Relaxed surfaces of AlGa2N3 (P-4m2)

Miller indices refer to the conventional cell with roughly a = 3.2 Å, c = 26.7 Å. A slab's termination, or an adsorbate's site, needn't be the most stable one. Unless it was free, the lattice is the bulk crystal's, which may come from another functional.

A (100) slab (16 Al, 32 Ga and 48 N atoms), relaxed in r2SCAN with the first 48 atoms held:
96
Lattice="3.1521 0 0 0 26.7004 0 0 0 24.9723" pbc="T T F"
N 0 0 10.122
Al 1.576 1.068 10.122
N 0 4.256 10.122
Ga 1.576 5.403 10.122
N 0 8.81 10.122
Ga 1.576 9.945 10.122
N 0 13.35 10.122
Ga 1.576 14.485 10.122
N 0 17.891 10.122
Ga 1.576 19.025 10.122
N 0 22.444 10.122
Al 1.576 23.498 10.122
N 1.576 2.136 11.698
Al 0 3.202 11.698
N 1.576 6.54 11.698
Ga 0 7.675 11.698
N 1.576 11.08 11.698
Ga 0 12.215 11.698
N 1.576 15.62 11.698
Ga 0 16.755 11.698
N 1.576 20.16 11.698
Ga 0 21.297 11.698
N 1.576 24.564 11.698
Al 0 25.632 11.698
N 0 0 13.274
Al 1.576 1.068 13.274
N 0 4.256 13.274
Ga 1.576 5.403 13.274
N 0 8.81 13.274
Ga 1.576 9.945 13.274
N 0 13.35 13.274
Ga 1.576 14.485 13.274
N 0 17.891 13.274
Ga 1.576 19.025 13.274
N 0 22.444 13.274
Al 1.576 23.498 13.274
N 1.576 2.136 14.85
Al 0 3.202 14.85
N 1.576 6.54 14.85
Ga 0 7.675 14.85
N 1.576 11.08 14.85
Ga 0 12.215 14.85
N 1.576 15.62 14.85
Ga 0 16.755 14.85
N 1.576 20.16 14.85
Ga 0 21.297 14.85
N 1.576 24.564 14.85
Al 0 25.632 14.85
N 0 8.829 6.922
N 0 13.365 6.925
N 0 17.903 6.924
N 0 0.057 7.036
N 0 4.279 7.001
N 0 22.505 6.962
Ga 1.576 9.745 7.148
Ga 1.576 14.281 7.15
Al 1.576 0.883 7.195
Ga 1.576 5.203 7.167
Ga 1.576 18.818 7.152
Al 1.576 23.316 7.178
Al 0 3.194 8.526
N 1.576 6.568 8.518
Ga 0 7.684 8.485
N 1.576 11.099 8.517
Ga 0 12.218 8.485
N 1.576 15.637 8.517
Ga 0 16.757 8.485
N 1.576 20.179 8.514
Ga 0 21.304 8.479
Al 0 25.623 8.524
N 1.576 2.161 8.557
N 1.576 24.581 8.554
N 0 0.031 16.412
Al 1.576 1.065 16.446
N 0 4.289 16.425
N 0 22.456 16.449
Ga 1.576 5.405 16.469
N 0 8.823 16.46
Ga 1.576 9.946 16.49
N 0 13.368 16.455
Ga 1.576 14.488 16.488
N 0 17.908 16.456
Ga 1.576 19.028 16.487
Al 1.576 23.496 16.466
Al 0 3.016 17.787
Ga 0 7.459 17.82
Ga 0 12.012 17.822
Ga 0 16.551 17.822
Ga 0 21.092 17.813
Al 0 25.462 17.779
N 1.576 2.191 17.941
N 1.576 24.642 17.94
N 1.576 6.539 18.046
N 1.576 11.096 18.047
N 1.576 15.635 18.048
N 1.576 20.176 18.047

A (1 1 12) slab (28 Al, 56 Ga and 84 N atoms), relaxed in r2SCAN:
168
Lattice="4.4577 0 0 0 37.7926 0 0 0 23.6623" pbc="T T F"
N 4.412 9.377 7.032
N 4.414 12.562 7.001
N 4.415 15.749 6.972
N 4.419 18.939 6.951
N 4.426 22.13 6.956
N 4.44 25.314 7.012
N 4.352 2.982 7.134
N 4.411 6.193 7.062
Ga 3.519 10.972 7.241
Ga 3.522 14.158 7.211
Ga 3.526 17.346 7.184
Ga 3.532 20.536 7.175
Ga 3.539 23.722 7.206
N 4.446 28.48 7.196
Ga 3.518 4.604 7.307
Ga 3.517 7.787 7.272
Ga 3.543 26.891 7.308
N 4.395 31.529 7.285
N 4.386 34.602 7.31
N 4.371 37.682 7.279
Al 3.497 1.436 7.401
Al 3.519 29.987 7.422
Al 3.513 33.061 7.474
Al 3.504 36.14 7.471
Ga 1.089 15.76 8.547
Ga 1.093 18.945 8.526
Ga 1.1 22.129 8.532
Ga 1.083 6.209 8.639
Ga 1.085 9.392 8.607
N 2.18 10.984 8.629
Ga 1.087 12.576 8.577
N 2.182 14.168 8.598
N 2.185 17.352 8.571
N 2.19 20.536 8.56
N 2.198 23.718 8.59
Ga 1.107 25.309 8.598
N 2.169 1.421 8.705
Ga 1.081 3.024 8.662
N 2.173 4.619 8.691
N 2.179 7.8 8.66
N 2.213 26.894 8.707
Al 1.111 28.425 8.683
N 2.207 29.962 8.747
Al 1.104 31.503 8.735
Al 1.086 37.671 8.722
N 2.196 33.045 8.794
Al 1.096 34.586 8.76
N 2.187 36.131 8.792
N 4.426 9.405 10.245
Ga 3.309 10.997 10.247
N 4.427 12.588 10.214
Ga 3.31 14.18 10.217
N 4.428 15.77 10.184
Ga 3.313 17.363 10.19
N 4.432 18.953 10.161
Ga 3.318 20.545 10.178
N 4.438 22.134 10.165
Ga 3.326 23.727 10.209
N 4.446 25.321 10.241
Ga 3.315 1.446 10.325
N 4.426 3.041 10.304
Ga 3.307 4.631 10.306
N 4.424 6.223 10.276
Ga 3.308 7.814 10.278
Al 3.334 26.853 10.26
N 4.452 28.392 10.264
Al 3.338 29.934 10.308
N 4.449 31.476 10.321
N 4.441 34.562 10.348
Al 3.323 36.102 10.35
N 4.433 37.639 10.299
Al 3.332 33.018 10.353
Ga 1.07 9.418 11.847
N 2.188 11.009 11.831
Ga 1.07 12.6 11.816
N 2.188 14.191 11.8
Ga 1.07 15.783 11.787
N 2.19 17.373 11.771
Ga 1.074 18.965 11.763
N 2.194 20.555 11.758
Ga 1.082 22.149 11.764
N 2.203 23.744 11.794
Al 1.092 25.28 11.777
N 2.21 26.82 11.785
Al 1.099 28.363 11.805
N 2.214 29.906 11.831
N 2.194 1.464 11.905
Ga 1.074 3.054 11.899
N 2.19 4.646 11.891
Ga 1.07 6.236 11.876
N 2.188 7.827 11.862
Al 1.099 31.448 11.857
N 2.21 32.991 11.878
Al 1.092 34.531 11.885
N 2.203 36.067 11.869
Ga 1.082 37.662 11.898
Ga 3.315 20.572 13.337
Al 3.323 23.709 13.312
N 4.441 25.249 13.314
Al 3.332 26.793 13.309
N 4.449 28.335 13.341
Ga 3.31 7.839 13.445
N 4.427 9.431 13.448
Ga 3.309 11.022 13.415
N 4.426 12.613 13.417
Ga 3.308 14.204 13.384
N 4.424 15.796 13.387
Ga 3.307 17.388 13.356
N 4.426 18.977 13.358
N 4.433 22.172 13.363
Al 3.338 29.877 13.355
N 4.452 31.419 13.399
Al 3.334 32.959 13.402
N 4.446 34.49 13.422
Ga 3.318 1.474 13.484
N 4.432 3.066 13.501
Ga 3.313 4.656 13.472
N 4.428 6.248 13.478
Ga 3.326 36.084 13.453
N 4.438 37.677 13.497
Al 1.086 22.14 14.94
N 2.187 23.68 14.87
Al 1.096 25.225 14.902
N 2.196 26.766 14.868
Al 1.104 28.308 14.928
N 2.207 29.849 14.916
N 2.18 11.035 15.033
N 2.179 14.218 15.003
Ga 1.083 15.81 15.023
N 2.173 17.4 14.971
Ga 1.081 18.995 15
N 2.169 20.597 14.958
Al 1.111 31.387 14.979
N 2.213 32.917 14.955
N 2.19 1.482 15.102
Ga 1.093 3.073 15.136
N 2.185 4.666 15.091
Ga 1.089 6.258 15.115
N 2.182 7.851 15.064
Ga 1.087 9.443 15.086
Ga 1.085 12.627 15.055
Ga 1.107 34.502 15.064
N 2.198 36.093 15.072
Ga 1.1 37.682 15.13
Al 3.504 23.672 16.191
Al 3.513 26.75 16.189
Al 3.519 29.824 16.24
Al 3.497 20.582 16.261
Ga 3.519 11.046 16.421
Ga 3.517 14.231 16.391
Ga 3.518 17.415 16.356
N 4.371 22.129 16.384
N 4.386 25.209 16.352
N 4.395 28.282 16.377
Ga 3.543 32.921 16.354
Ga 3.532 1.483 16.487
Ga 3.526 4.672 16.478
Ga 3.522 7.86 16.452
N 4.352 19.037 16.529
N 4.446 31.331 16.466
Ga 3.539 36.089 16.456
N 4.412 12.642 16.63
N 4.411 15.826 16.601
N 4.419 3.079 16.711
N 4.415 6.269 16.69
N 4.414 9.456 16.661
N 4.44 34.497 16.65
N 4.426 37.681 16.706

A (201) slab (28 Al, 56 Ga and 84 N atoms), relaxed in r2SCAN with the first 66 atoms held:
168
Lattice="3.1521 0 0 0 53.4937 0 0 0 25.6562" pbc="T T F"
Ga 1.576 31.862 10.686
N 1.576 6.25 10.753
Ga 0 7.383 10.82
N 0 35.263 10.887
N 1.576 10.782 11.02
Ga 1.576 36.396 10.953
Ga 0 11.915 11.087
N 0 39.795 11.154
Ga 1.576 40.928 11.221
N 1.576 15.315 11.288
Ga 0 16.448 11.355
N 0 44.328 11.422
Ga 1.576 45.461 11.488
N 1.576 19.847 11.555
Ga 0 20.982 11.622
N 0 48.873 11.69
N 1.576 24.243 11.815
Al 1.576 49.926 11.752
Al 0 25.309 11.878
N 0 53.122 11.941
Al 1.576 0.695 12.004
N 1.576 28.508 12.067
Al 0 29.572 12.129
N 0 3.878 12.192
Ga 1.576 5.022 12.259
N 1.576 32.904 12.326
Ga 0 34.037 12.393
N 0 8.423 12.46
Ga 1.576 9.556 12.527
N 1.576 37.436 12.594
N 0 12.956 12.727
Ga 0 38.569 12.66
Ga 1.576 14.089 12.794
N 1.576 41.969 12.861
Ga 0 43.102 12.928
N 0 17.488 12.995
Ga 1.576 18.621 13.062
N 1.576 46.501 13.129
Ga 0 47.636 13.196
N 0 22.034 13.263
Al 1.576 23.086 13.325
N 1.576 50.897 13.388
N 0 26.283 13.514
Al 0 51.963 13.451
N 1.576 1.668 13.64
Al 1.576 27.349 13.577
Al 0 2.732 13.703
N 0 30.532 13.765
Ga 1.576 31.676 13.832
N 1.576 6.064 13.899
Ga 0 7.197 13.966
N 0 35.077 14.033
Ga 1.576 36.21 14.1
N 1.576 10.596 14.167
Ga 0 11.73 14.234
N 0 39.61 14.301
N 1.576 15.129 14.434
Ga 1.576 40.743 14.368
Ga 0 16.262 14.501
N 0 44.142 14.568
Ga 1.576 45.275 14.635
N 1.576 19.661 14.702
Ga 0 20.796 14.769
N 0 48.688 14.837
Al 1.576 49.74 14.899
N 1.576 24.057 14.961
N 0 22.507 6.976
Al 1.576 23.261 7.257
N 0 26.711 7.325
Al 1.576 27.505 7.53
N 0 30.92 7.524
Ga 1.576 31.818 7.729
N 0 35.48 7.698
N 1.576 10.992 7.862
Ga 1.576 36.372 7.97
N 0 40.005 7.966
Ga 0 11.865 8.137
N 1.576 15.531 8.105
Ga 1.576 40.902 8.239
N 0 44.534 8.233
Ga 0 21.101 8.314
Ga 0 16.43 8.396
N 1.576 20.102 8.471
Ga 1.576 45.437 8.511
N 0 49.12 8.54
N 1.576 24.451 8.711
Al 0 25.461 8.729
Al 1.576 49.932 8.799
N 0 53.353 8.859
N 1.576 28.719 8.964
Al 0 29.73 8.98
Al 1.576 0.697 9.065
N 0 4.073 9.075
N 1.576 33.125 9.155
Ga 0 34.225 9.176
Ga 1.576 5.004 9.309
Ga 1.576 9.638 9.258
N 0 8.627 9.41
N 1.576 37.647 9.425
Ga 0 38.759 9.448
N 0 13.167 9.561
Ga 1.576 14.28 9.581
N 1.576 42.176 9.692
Ga 0 43.294 9.714
N 0 17.7 9.837
Ga 1.576 18.839 9.857
N 1.576 46.705 9.961
Ga 0 47.839 9.974
N 0 22.219 10.129
Al 1.576 23.227 10.197
N 1.576 51.092 10.256
Al 0 52.154 10.281
N 0 26.477 10.392
N 1.576 1.866 10.509
Al 0 2.922 10.538
Al 1.576 27.508 10.46
N 0 30.738 10.633
Al 0 25.103 14.989
N 0 52.95 15.079
Al 1.576 0.515 15.169
N 1.576 28.34 15.201
Al 0 29.373 15.247
N 0 3.711 15.341
Ga 1.576 4.843 15.442
N 1.576 32.727 15.494
Ga 0 33.83 15.516
N 0 8.241 15.65
Ga 1.576 9.372 15.731
N 1.576 37.26 15.773
N 0 12.785 15.909
Ga 0 38.397 15.862
Ga 1.576 13.904 15.998
N 1.576 41.801 16.042
Ga 0 42.91 16.133
N 0 17.319 16.178
Ga 1.576 18.43 16.264
Ga 0 47.47 16.299
N 0 21.865 16.442
N 1.576 46.367 16.368
Al 0 51.61 16.359
Al 1.576 22.888 16.512
N 1.576 50.751 16.462
Al 0 2.378 16.628
N 0 26.133 16.621
N 1.576 1.525 16.735
Al 1.576 27.14 16.717
Ga 0 6.805 16.918
N 0 30.373 16.902
Ga 1.576 31.455 17.022
N 1.576 5.858 17.092
Ga 0 11.35 17.186
Ga 1.576 36.011 17.221
N 0 34.92 17.27
Ga 1.576 40.367 17.332
N 1.576 10.418 17.363
Ga 0 15.879 17.457
N 0 39.436 17.497
N 1.576 14.953 17.631
Ga 1.576 44.884 17.621
Ga 0 20.41 17.715
N 0 43.964 17.767
N 1.576 19.489 17.897
Al 0 24.781 17.917
N 1.576 23.969 18.043
Al 0 28.998 18.177
N 1.576 28.186 18.283
Ga 0 33.419 18.509
N 1.576 32.511 18.67

A (101) slab (16 Al, 32 Ga and 48 N atoms), relaxed in r2SCAN with the first 36 atoms held:
96
Lattice="3.1521 0 0 0 26.8858 0 0 0 26.295" pbc="T T F"
N 1.576 14.958 10.866
Ga 0 16.086 10.999
N 0 3.488 11.098
Ga 1.576 4.627 11.233
N 1.576 19.467 11.398
Ga 0 20.596 11.531
N 0 8.01 11.632
Ga 1.576 9.137 11.765
N 1.576 23.84 11.914
Al 0 24.901 12.039
N 0 12.519 12.165
Ga 1.576 13.646 12.298
N 1.576 1.198 12.415
Al 0 2.256 12.54
N 0 17.028 12.697
Ga 1.576 18.155 12.83
N 1.576 5.571 12.931
Ga 0 6.698 13.064
N 0 21.55 13.231
Al 1.576 22.597 13.354
N 1.576 10.08 13.464
Ga 0 11.207 13.597
N 0 25.777 13.73
Al 1.576 26.838 13.855
N 1.576 14.589 13.996
Ga 0 15.716 14.129
N 0 3.118 14.229
Ga 1.576 4.257 14.363
N 1.576 19.097 14.528
Ga 0 20.227 14.661
N 0 7.64 14.763
Ga 1.576 8.768 14.896
N 1.576 23.471 15.044
Al 0 24.532 15.17
N 0 12.149 15.295
Ga 1.576 13.277 15.428
N 0 22.381 6.993
N 1.576 10.865 7.164
Al 1.576 23.122 7.312
Ga 0 11.706 7.495
N 0 26.552 7.576
N 1.576 15.363 7.714
Al 1.576 0.463 7.816
N 0 3.879 8.02
Ga 0 16.242 8.05
Ga 0 20.875 8.203
Ga 1.576 4.785 8.299
N 1.576 19.873 8.3
Ga 1.576 9.406 8.436
N 0 8.407 8.524
N 1.576 24.219 8.837
Al 0 25.237 8.907
N 0 12.908 9.023
Ga 1.576 14.007 9.089
N 1.576 1.579 9.321
Al 0 2.612 9.383
N 0 17.421 9.578
Ga 1.576 18.563 9.618
N 1.576 5.966 9.814
Ga 0 7.114 9.852
N 0 21.91 10.135
Al 1.576 22.911 10.233
N 1.576 10.443 10.349
Ga 0 11.534 10.441
N 0 26.149 10.635
Al 1.576 0.304 10.739
N 1.576 0.834 15.551
Al 0 1.884 15.637
N 0 16.648 15.895
Ga 1.576 17.75 15.904
N 1.576 5.204 16.104
Ga 0 6.307 16.145
N 0 21.187 16.407
Al 1.576 22.258 16.51
N 1.576 9.717 16.644
Ga 0 10.857 16.767
N 0 25.435 16.86
Al 1.576 26.467 16.995
N 1.576 14.216 17.197
N 0 2.77 17.361
Ga 0 15.308 17.355
Ga 1.576 3.855 17.54
Ga 0 19.802 17.656
N 1.576 18.78 17.813
Ga 1.576 8.358 17.943
N 0 7.3 18.025
N 1.576 23.175 18.136
Al 0 24.028 18.069
Ga 1.576 12.698 18.382
N 0 11.755 18.493
N 1.576 0.507 18.627
Al 0 1.342 18.557
Ga 1.576 17.201 18.947
N 0 16.286 19.047
Ga 0 5.72 19.154
N 1.576 4.797 19.258
